Relaxed surfaces of Ba2O (P4/nmm)

Miller indices refer to the conventional cell with roughly a = 5.2 Å, c = 9.2 Å. A slab's termination, or an adsorbate's site, needn't be the most stable one. Unless it was free, the lattice is the bulk crystal's, which may come from another functional.

A (001) slab (4 Ba and 2 O atoms), relaxed in RPBE:
6
Lattice="5.1077 0 0 0 5.1077 0 0 0 22.4847" pbc="T T F"
Ba 1.277 1.277 7.912
O 1.277 1.277 10.316
Ba 3.831 1.277 11.242
Ba 1.277 3.831 11.242
O 3.831 3.831 12.169
Ba 3.831 3.831 14.573

A (001) slab with Cl added as an adsorbate (4 Ba, 1 Cl and 2 O atoms), relaxed in RPBE with the first 4 atoms held:
7
Lattice="5.1077 0 0 0 5.1077 0 0 0 22.4847" pbc="T T F"
Ba 1.277 1.277 6.662
O 1.277 1.277 9.066
Ba 3.831 1.277 9.992
Ba 1.277 3.831 9.992
O 3.836 3.831 10.888
Ba 3.821 3.831 13.496
Cl 4.128 1.277 14.94

A (001) slab with Cl added as an adsorbate (4 Ba, 1 Cl and 2 O atoms), relaxed in RPBE with the first 4 atoms held:
7
Lattice="5.1077 0 0 0 5.1077 0 0 0 22.4847" pbc="T T F"
Ba 1.277 1.277 6.662
O 1.277 1.277 9.066
Ba 3.831 1.277 9.992
Ba 1.277 3.831 9.992
O 3.831 3.831 10.995
Cl 1.277 1.277 12.609
Ba 3.831 3.831 13.378
